Relaxed structures from a DFT study of the Ga vacancy at the threading screw (c-type) dislocation in GaN (P63mc)

They can include metastable forms and reference structures, such as a clean host or a free molecule. Learned potentials proposed many of the starting structures, and made any amorphous part.

The defect in the dipole's cell (Ga335N336, charge -3), relaxed in r2SCAN:
671
Lattice="17.5781 -19.2567 2.5678 20.6375 19.2567 -2.5087 0 0 10.3674" pbc="T T T"
N 15.384 13.316 -1.417
N 16.963 10.546 -1.349
N 23.314 10.562 -1.301
N 24.903 13.32 -1.288
N 20.14 10.554 -1.247
N 18.555 13.313 -1.203
N 21.729 13.322 -1.164
N 20.131 16.083 -0.959
N 23.304 16.088 -0.992
Ga 13.748 8.722 -0.926
Ga 26.531 8.706 -0.879
Ga 15.345 11.482 -0.817
Ga 15.339 5.964 -0.661
Ga 24.921 5.982 -0.671
Ga 16.937 8.72 -0.69
Ga 23.331 8.725 -0.663
Ga 24.932 11.464 -0.728
Ga 20.134 8.723 -0.6
Ga 18.536 11.47 -0.628
Ga 21.733 11.472 -0.599
Ga 16.94 14.225 -0.596
Ga 18.535 5.973 -0.51
Ga 21.729 5.979 -0.511
Ga 20.129 14.22 -0.469
Ga 23.326 14.218 -0.51
N 4.256 3.244 -0.251
Ga 16.945 3.221 -0.327
Ga 20.135 3.229 -0.278
Ga 23.317 3.241 -0.345
Ga 18.519 16.97 -0.261
Ga 21.706 16.967 -0.231
Ga 12.194 0.463 0.023
Ga 15.379 0.47 -0.007
Ga 18.563 0.474 0.003
Ga 21.74 0.485 0.005
N 32.816 3.234 0.029
N 7.497 3.236 0.058
N 9.264 0.39 0.235
Ga 2.631 2.289 0.23
Ga 23.39 -2.255 0.365
Ga 5.828 2.289 0.353
Ga 34.442 2.274 0.371
Ga 13.822 -2.288 0.484
N 31.217 5.942 0.496
N 9.051 5.961 0.499
Ga 26.584 -2.228 0.569
Ga 31.259 2.212 0.651
N 29.558 3.185 0.675
N 10.618 8.717 0.686
Ga 24.988 -5 0.762
N 8.952 -3.157 0.783
N 10.735 3.223 0.807
N 29.655 8.712 0.75
N 7.435 -5.94 0.927
Ga 12.242 -5.038 0.913
Ga 10.634 -2.253 0.943
Ga 9.049 2.391 0.873
Ga 7.393 5.041 0.87
Ga 32.866 4.986 0.867
N 28.068 5.943 0.956
N 12.217 5.957 0.969
N 13.789 8.71 1.03
Ga 10.65 -7.795 1.15
Ga 28.168 -4.956 1.145
N 31.398 -3.142 1.082
Ga 8.986 7.795 1.142
N 26.49 8.717 1.079
N 15.392 11.45 1.137
N 24.907 11.487 1.229
N 5.822 -3.173 1.321
N 26.484 3.166 1.345
N 15.365 5.931 1.297
N 24.896 5.951 1.284
N 16.96 8.696 1.265
N 23.313 8.718 1.291
N 18.558 11.463 1.326
Ga 29.744 -7.755 1.426
Ga 9.066 -5.001 1.37
N 13.793 3.146 1.439
Ga 10.579 5.036 1.388
Ga 29.714 4.96 1.358
N 18.543 5.94 1.445
N 21.722 5.95 1.444
N 20.136 8.708 1.355
N 21.73 11.478 1.355
N 16.991 14.217 1.358
N 23.319 14.247 1.446
Ga 7.483 -7.793 1.506
N 34.547 -3.175 1.482
Ga 29.759 -2.162 1.466
Ga 12.161 7.804 1.529
N 20.148 14.236 1.485
Ga 31.335 -4.986 1.642
N 16.961 3.173 1.631
N 23.317 3.186 1.611
Ga 28.12 7.768 1.563
Ga 13.754 10.56 1.631
N 7.168 -0.377 1.669
N 28.213 0.344 1.661
N 20.14 3.184 1.678
Ga 26.528 10.544 1.725
N 18.563 16.997 1.692
N 21.728 17 1.723
Ga 5.881 -5.043 1.79
N 1.042 -0.41 1.848
N 4.175 -0.393 1.808
Ga 28.158 2.29 1.834
Ga 26.534 5.038 1.823
Ga 15.342 7.798 1.833
Ga 15.368 13.28 1.816
Ga 7.399 -2.26 1.896
N 32.952 -0.385 1.88
N 36.1 -0.409 1.893
N 15.406 0.399 1.95
N 24.952 0.413 1.929
Ga 13.746 5.039 1.867
Ga 24.934 7.799 1.854
Ga 16.947 10.543 1.882
Ga 23.336 10.555 1.929
Ga 24.933 13.307 1.94
N 12.248 0.295 1.978
N 18.577 0.423 1.959
N 21.759 0.428 1.963
Ga 18.54 7.8 1.994
Ga 21.738 7.805 2.002
Ga 20.14 10.551 1.984
Ga 18.545 13.294 2.028
Ga 32.93 -2.277 2.107
N 29.473 -0.32 2.066
Ga 12.225 2.225 2.056
Ga 16.943 5.051 2.096
Ga 23.338 5.058 2.084
Ga 21.735 13.304 2.065
N 18.621 -16.02 2.249
Ga 4.252 -2.283 2.19
N 2.63 2.353 2.187
Ga 20.141 5.057 2.162
Ga 23.324 16.055 2.236
N 15.41 -16.023 2.302
N 17.009 -2.335 2.278
N 20.2 -2.324 2.256
N 23.404 -2.32 2.325
Ga 8.808 0.347 2.309
Ga 15.374 2.294 2.318
Ga 24.945 2.311 2.267
N 5.811 2.381 2.304
N 34.456 2.352 2.328
Ga 20.127 16.051 2.27
N 13.833 -2.361 2.437
Ga 18.557 2.305 2.396
Ga 21.748 2.312 2.391
N 17.005 -13.29 2.505
N 20.216 -13.281 2.51
N 18.608 -5.07 2.483
N 21.806 -5.06 2.524
N 26.643 -2.354 2.545
N 18.608 -10.548 2.607
N 17.008 -7.815 2.633
N 20.21 -7.805 2.614
N 15.414 -5.084 2.587
Ga 2.604 0.462 2.588
Ga 5.72 0.474 2.587
Ga 31.366 0.487 2.636
N 13.791 -13.294 2.66
N 23.427 -13.282 2.689
N 15.402 -10.558 2.69
N 21.815 -10.541 2.681
N 23.411 -7.795 2.745
N 25.005 -5.048 2.718
Ga 17 -0.451 2.699
Ga 20.179 -0.441 2.697
Ga 23.37 -0.426 2.715
Ga 26.579 -0.428 2.693
Ga 34.505 0.455 2.672
Ga 37.658 0.455 2.658
N 31.235 2.375 2.675
Ga 17.008 -16.972 2.797
N 13.808 -7.826 2.802
Ga 13.841 -0.46 2.754
N 8.965 2.275 2.829
N 7.425 5.067 2.825
N 32.843 5.066 2.813
N 12.194 -10.554 2.922
N 25.015 -10.541 2.909
N 12.231 -5.098 2.866
N 10.681 -2.424 2.903
N 26.6 -7.789 3.019
Ga 18.614 -3.201 2.975
Ga 21.805 -3.183 3.004
Ga 4.202 3.215 2.975
Ga 15.407 -14.239 3.129
Ga 18.603 -14.224 3.06
Ga 21.792 -14.216 3.145
N 10.609 -7.785 3.108
N 28.197 -5.064 3.104
Ga 15.44 -3.215 3.068
Ga 10.714 -0.538 3.111
N 9.033 7.78 3.101
Ga 17.011 -11.482 3.24
Ga 20.2 -11.465 3.239
Ga 17.025 -5.967 3.205
Ga 20.208 -5.949 3.177
Ga 25.01 -3.155 3.163
Ga 15.426 -8.735 3.347
Ga 18.611 -8.716 3.256
Ga 21.798 -8.701 3.317
Ga 23.394 -5.932 3.298
N 9.013 -5.001 3.331
Ga 7.377 3.186 3.27
Ga 32.857 3.164 3.292
N 29.647 4.944 3.328
Ga 13.821 -11.497 3.396
Ga 23.385 -11.458 3.398
N 29.785 -7.786 3.383
Ga 13.85 -5.99 3.389
Ga 12.3 -3.25 3.369
N 29.93 -2.528 3.403
N 10.626 4.981 3.351
Ga 24.978 -8.696 3.527
N 7.438 -7.768 3.465
N 12.202 7.766 3.488
N 28.075 7.756 3.521
Ga 12.235 -8.734 3.58
Ga 26.564 -5.933 3.583
N 31.422 -5.084 3.593
N 13.787 10.546 3.588
Ga 10.645 -11.513 3.698
Ga 10.655 -5.955 3.734
N 5.852 -4.989 3.749
Ga 28.197 -3.225 3.663
Ga 8.978 5.941 3.723
Ga 31.288 5.887 3.729
N 26.493 10.544 3.681
N 27.976 2.247 3.787
N 13.79 4.995 3.825
N 26.458 5.036 3.775
N 15.371 7.776 3.79
N 24.895 7.797 3.808
N 16.961 10.547 3.837
N 15.374 13.321 3.771
Ga 9.064 -8.725 3.913
Ga 28.152 -8.691 3.853
N 7.435 -2.177 3.855
N 18.546 7.788 3.948
Ga 10.573 8.725 3.913
N 20.139 10.554 3.938
N 23.315 10.559 3.883
N 24.902 13.317 3.897
Ga 29.754 -5.939 4.001
Ga 9.079 -3.179 3.988
N 33.013 -2.305 4.044
N 12.237 2.183 4.001
Ga 10.562 3.148 4
Ga 29.768 3.069 3.988
N 23.297 5.042 4.037
N 21.721 7.797 3.955
Ga 29.708 8.68 3.979
N 18.551 13.314 3.983
N 21.727 13.322 4.02
N 4.266 -2.236 4.146
Ga 29.674 -0.751 4.063
N 16.957 5.02 4.051
N 20.129 5.034 4.115
Ga 7.48 -5.949 4.154
N 24.86 2.281 4.216
Ga 12.151 5.949 4.195
Ga 28.144 5.903 4.181
N 20.126 16.086 4.225
N 23.301 16.088 4.193
N 15.373 2.252 4.272
N 18.546 2.27 4.35
N 21.712 2.28 4.344
Ga 13.747 8.724 4.258
Ga 26.538 8.694 4.306
Ga 31.398 -3.279 4.353
Ga 15.341 11.486 4.368
Ga 5.899 -3.185 4.546
N 2.659 0.502 4.54
N 5.858 0.536 4.52
Ga 15.338 5.965 4.523
Ga 24.931 5.974 4.512
Ga 16.936 8.722 4.495
Ga 23.334 8.721 4.52
Ga 24.934 11.46 4.457
N 26.342 -0.499 4.648
N 31.258 0.239 4.596
N 34.526 0.498 4.602
N 37.692 0.492 4.611
Ga 26.521 3.239 4.552
Ga 20.135 8.723 4.585
Ga 18.535 11.472 4.557
Ga 21.733 11.471 4.585
Ga 16.933 14.232 4.592
Ga 34.529 -3.224 4.726
N 13.771 -0.509 4.711
N 16.966 -0.489 4.654
N 20.141 -0.48 4.651
N 23.286 -0.476 4.667
Ga 13.736 3.209 4.661
Ga 18.536 5.974 4.674
Ga 21.732 5.979 4.673
Ga 20.125 14.222 4.714
Ga 23.325 14.217 4.674
N 17.017 -16.913 4.754
Ga 27.959 0.506 4.847
Ga 23.325 3.242 4.835
N 18.592 -3.226 4.931
Ga 7.506 -0.408 4.907
N 4.258 3.245 4.933
Ga 16.945 3.222 4.857
Ga 20.137 3.231 4.905
Ga 18.507 16.979 4.919
N 18.61 -14.172 5.015
N 15.388 -3.236 5.025
N 21.795 -3.219 4.96
Ga 4.26 -0.451 5.041
Ga 32.921 -0.511 5.037
Ga 21.701 16.969 4.953
N 15.408 -14.181 5.084
N 21.807 -14.162 5.1
N 20.21 -5.962 5.132
N 25.006 -3.211 5.123
Ga 1.057 -0.458 5.079
Ga 36.078 -0.457 5.142
N 10.464 -0.407 5.091
N 17.008 -11.444 5.194
N 20.212 -11.435 5.193
N 18.61 -8.704 5.21
N 17.003 -5.97 5.159
Ga 12.194 0.463 5.207
Ga 15.377 0.47 5.177
Ga 18.559 0.475 5.187
Ga 21.726 0.488 5.191
Ga 24.865 0.518 5.157
N 7.498 3.238 5.242
N 32.827 3.194 5.195
N 15.404 -8.713 5.301
N 21.817 -8.698 5.272
N 13.794 -5.974 5.346
N 23.419 -5.955 5.255
N 12.166 -3.215 5.333
N 13.803 -11.455 5.35
N 23.415 -11.439 5.353
N 9.264 0.391 5.419
Ga 2.634 2.29 5.415
Ga 15.4 -16.07 5.539
Ga 18.596 -16.053 5.478
N 12.197 -8.721 5.537
N 25.021 -8.702 5.485
N 26.628 -5.934 5.544
Ga 17.002 -2.285 5.507
Ga 20.191 -2.276 5.483
Ga 23.382 -2.256 5.548
Ga 5.83 2.29 5.538
N 28.249 -3.131 5.619
Ga 34.411 2.268 5.57
Ga 17.001 -13.313 5.736
Ga 20.19 -13.296 5.739
N 10.603 -11.495 5.657
N 10.591 -5.951 5.695
Ga 18.608 -5.036 5.713
Ga 13.821 -2.289 5.668
N 31.214 5.909 5.685
N 9.052 5.965 5.683
Ga 18.602 -10.549 5.838
N 28.2 -8.71 5.812
Ga 20.203 -7.786 5.844
Ga 15.422 -5.048 5.817
Ga 21.799 -5.022 5.753
Ga 26.567 -2.21 5.756
Ga 13.813 -13.331 5.899
Ga 23.376 -13.293 5.915
Ga 15.414 -10.565 5.921
Ga 21.792 -10.537 5.91
N 9.021 -8.723 5.87
Ga 17.014 -7.8 5.863
Ga 24.987 -4.997 5.945
N 29.573 3.025 5.926
N 10.62 8.727 5.87
N 29.659 8.701 5.935
Ga 13.827 -7.812 6.032
Ga 23.393 -7.772 5.974
N 29.791 -5.928 5.96
N 8.951 -3.158 5.967
N 10.736 3.225 5.991
Ga 32.853 4.907 6.039
Ga 12.23 -10.581 6.15
Ga 24.981 -10.534 6.137
N 7.434 -5.942 6.112
Ga 12.241 -5.039 6.098
Ga 10.633 -2.254 6.127
Ga 9.049 2.392 6.057
Ga 7.394 5.043 6.054
N 28.088 5.902 6.134
Ga 26.576 -7.749 6.248
N 12.217 5.961 6.152
N 13.788 8.72 6.214
Ga 10.649 -7.797 6.335
Ga 28.168 -4.934 6.342
N 31.379 -3.134 6.283
Ga 8.988 7.8 6.326
N 26.498 8.705 6.262
N 15.384 11.475 6.322
Ga 30.867 1.446 6.39
N 16.957 8.705 6.449
N 24.909 11.483 6.412
N 5.82 -3.174 6.505
N 26.422 3.194 6.506
Ga 29.742 4.862 6.538
N 15.364 5.935 6.48
N 24.891 5.959 6.466
N 20.134 8.713 6.538
N 23.312 8.721 6.474
N 18.553 11.473 6.51
N 21.728 11.48 6.539
N 16.98 14.242 6.545
Ga 29.741 -7.749 6.609
Ga 9.065 -5.002 6.554
N 13.793 3.148 6.623
Ga 10.58 5.038 6.572
N 18.541 5.944 6.629
N 21.719 5.953 6.627
N 23.319 14.246 6.629
Ga 7.484 -7.795 6.691
N 34.532 -3.174 6.679
Ga 29.806 -2.044 6.65
Ga 28.13 7.739 6.741
Ga 12.161 7.809 6.712
N 20.145 14.239 6.668
Ga 31.325 -4.974 6.835
N 28.136 0.387 6.809
N 16.96 3.175 6.814
N 23.303 3.189 6.792
Ga 13.753 10.571 6.814
N 7.168 -0.377 6.853
N 32.895 -0.363 6.939
N 20.135 3.186 6.861
Ga 26.531 10.537 6.907
N 18.564 17.003 6.874
N 21.727 17.001 6.908
Ga 5.881 -5.044 6.974
N 1.034 -0.407 7.033
N 4.173 -0.393 6.992
N 29.546 -0.046 7.013
Ga 28.046 2.316 7.034
Ga 13.746 5.041 7.05
Ga 26.527 5.049 7.008
Ga 15.34 7.803 7.017
Ga 24.932 7.803 7.038
Ga 15.353 13.314 6.998
Ga 7.398 -2.26 7.08
N 36.075 -0.399 7.093
N 15.405 0.4 7.133
N 18.576 0.423 7.144
N 21.759 0.43 7.149
N 24.96 0.421 7.121
Ga 16.94 10.555 7.064
Ga 23.334 10.556 7.112
Ga 24.933 13.305 7.123
N 12.248 0.296 7.162
Ga 12.225 2.226 7.239
Ga 18.537 7.805 7.177
Ga 21.736 7.808 7.185
Ga 20.136 10.556 7.167
Ga 18.536 13.307 7.21
Ga 21.732 13.305 7.248
Ga 32.912 -2.199 7.285
Ga 16.942 5.053 7.279
Ga 20.138 5.059 7.345
Ga 23.334 5.061 7.267
N 18.625 -16.022 7.434
Ga 4.25 -2.283 7.374
N 20.2 -2.323 7.44
N 2.627 2.354 7.372
Ga 23.324 16.055 7.419
N 15.417 -16.036 7.492
N 17.009 -2.336 7.462
N 23.404 -2.318 7.508
Ga 8.807 0.346 7.493
Ga 15.373 2.295 7.502
Ga 24.922 2.319 7.46
N 5.81 2.381 7.488
N 34.424 2.353 7.534
Ga 20.124 16.053 7.452
N 13.832 -2.362 7.62
Ga 18.555 2.306 7.579
Ga 21.741 2.314 7.575
N 17.004 -13.292 7.69
N 20.216 -13.281 7.694
N 18.608 -5.071 7.667
N 21.809 -5.059 7.709
N 26.637 -2.325 7.735
N 13.786 -13.3 7.85
N 18.608 -10.549 7.792
N 17.007 -7.816 7.817
N 20.211 -7.804 7.798
N 15.413 -5.085 7.771
Ga 34.383 0.442 7.822
Ga 2.599 0.462 7.771
Ga 5.718 0.473 7.77
Ga 37.639 0.457 7.84
N 23.429 -13.278 7.873
N 15.399 -10.559 7.875
N 21.817 -10.539 7.865
N 23.414 -7.791 7.93
N 25.011 -5.038 7.901
Ga 13.841 -0.46 7.938
Ga 17 -0.452 7.883
Ga 20.179 -0.441 7.882
Ga 23.375 -0.425 7.898
Ga 26.596 -0.412 7.912
Ga 17.011 -16.975 7.983
N 13.806 -7.829 7.986
N 8.965 2.275 8.013
N 7.425 5.067 8.008
N 32.836 5.052 8.002
N 12.188 -10.564 8.106
N 25.02 -10.531 8.094
N 12.23 -5.099 8.05
N 10.68 -2.425 8.087
N 31.113 2.374 8.066
Ga 18.602 -14.225 8.243
N 26.611 -7.763 8.206
Ga 18.614 -3.201 8.159
Ga 21.806 -3.182 8.188
Ga 4.2 3.214 8.158
Ga 15.401 -14.249 8.309
Ga 21.794 -14.215 8.329
N 10.608 -7.789 8.292
N 28.222 -4.984 8.303
Ga 15.44 -3.216 8.252
Ga 25.016 -3.148 8.347
Ga 10.713 -0.539 8.294
N 9.034 7.78 8.285
Ga 17.009 -11.484 8.423
Ga 20.201 -11.465 8.422
Ga 18.612 -8.716 8.44
Ga 17.025 -5.967 8.388
Ga 20.21 -5.948 8.361
Ga 32.766 3.121 8.407
Ga 15.425 -8.738 8.531
Ga 21.801 -8.699 8.501
Ga 23.401 -5.927 8.481
N 9.013 -5.003 8.515
Ga 7.376 3.185 8.454
N 10.626 4.981 8.534
N 29.612 5.019 8.492
Ga 13.817 -11.507 8.58
Ga 23.388 -11.453 8.581
N 7.439 -7.772 8.649
N 29.786 -7.761 8.567
Ga 13.849 -5.992 8.572
Ga 12.3 -3.251 8.552
N 29.95 -2.25 8.595
Ga 24.987 -8.683 8.709
N 12.203 7.766 8.671
N 28.064 7.778 8.7
Ga 12.232 -8.742 8.763
Ga 26.588 -5.895 8.762
N 31.407 -5.012 8.786
Ga 28.265 -3.105 8.828
N 13.791 10.544 8.771
Ga 10.643 -11.54 8.882
Ga 10.654 -5.958 8.918
N 5.853 -4.991 8.932
Ga 8.978 5.94 8.906
Ga 31.28 5.891 8.897
N 26.49 10.552 8.863
Ga 28.157 -8.678 9.036
N 7.435 -2.178 9.038
Ga 30.006 -0.268 8.994
N 27.91 2.28 8.966
N 13.79 4.995 9.008
N 26.444 5.051 8.964
N 15.372 7.775 8.973
N 24.889 7.804 8.993
Ga 9.065 -8.734 9.097
Ga 29.652 3.145 9.076
N 18.546 7.788 9.131
N 21.72 7.798 9.138
Ga 10.574 8.723 9.096
Ga 29.756 -5.909 9.185
Ga 9.079 -3.18 9.172
N 33.009 -2.207 9.245
N 12.237 2.183 9.184
Ga 10.562 3.148 9.183
N 16.957 5.02 9.235
N 23.293 5.042 9.221
Ga 29.706 8.684 9.158
Ga 7.481 -5.952 9.338
N 4.265 -2.237 9.33
N 20.128 5.033 9.299
N 24.849 2.283 9.41
Ga 12.151 5.949 9.379
Ga 28.121 5.935 9.361
Ga 31.374 -3.174 9.506
N 15.374 2.252 9.456
N 18.545 2.269 9.534
N 21.709 2.278 9.528
Ga 5.898 -3.187 9.729
N 2.658 0.502 9.724
N 5.857 0.535 9.703
N 16.969 -0.489 9.838
N 20.149 -0.48 9.835
N 23.309 -0.476 9.85
N 34.515 0.508 9.793
N 37.692 0.498 9.794
Ga 13.737 3.209 9.845
Ga 26.499 3.248 9.758
N 17.009 -16.912 9.941
Ga 34.513 -3.189 9.894
N 13.772 -0.509 9.895
N 26.414 -0.489 9.872
Ga 28.09 0.455 10.028
N 18.594 -3.226 10.114
N 21.801 -3.218 10.145
Ga 7.506 -0.409 10.091
N 18.609 -14.173 10.198
N 15.389 -3.236 10.209
Ga 4.259 -0.451 10.224
Ga 32.881 -0.417 10.237
N 31.28 0.459 10.184
N 15.406 -14.184 10.266
N 21.807 -14.162 10.284
N 17.004 -5.97 10.343
N 20.211 -5.961 10.316
N 25.016 -3.212 10.308
Ga 1.056 -0.457 10.259
Ga 36.077 -0.454 10.301
N 10.465 -0.407 10.274
Ga 24.899 0.512 10.337
N 17.008 -11.446 10.378
N 20.212 -11.435 10.376
N 18.611 -8.704 10.394
N 23.42 -5.955 10.438
N 13.803 -11.457 10.536
N 23.416 -11.439 10.536
N 15.404 -8.713 10.485
N 21.817 -8.698 10.456
N 13.795 -5.973 10.529
N 12.167 -3.214 10.516
Ga 15.379 -16.076 10.711
Ga 18.59 -16.053 10.661
N 12.198 -8.719 10.72
N 25.022 -8.702 10.667
N 26.631 -5.935 10.722
Ga 17.004 -2.285 10.69
Ga 20.195 -2.276 10.667
N 10.605 -11.488 10.84
N 28.281 -3.141 10.789
Ga 16.998 -13.316 10.916
Ga 20.189 -13.297 10.922
N 10.592 -5.949 10.878
Ga 18.609 -5.036 10.896
Ga 21.801 -5.021 10.936
Ga 18.602 -10.55 11.02
N 28.202 -8.71 10.995
Ga 17.014 -7.8 11.046
Ga 20.203 -7.786 11.027
Ga 15.423 -5.047 11
Ga 13.805 -13.34 11.065
Ga 23.376 -13.293 11.098
Ga 15.413 -10.567 11.102
Ga 21.792 -10.537 11.093
N 9.021 -8.719 11.054
N 29.801 -5.934 11.142
Ga 13.828 -7.811 11.215
Ga 23.394 -7.773 11.157
Ga 12.231 -10.579 11.33
Ga 24.981 -10.535 11.319
Ga 26.576 -7.753 11.429
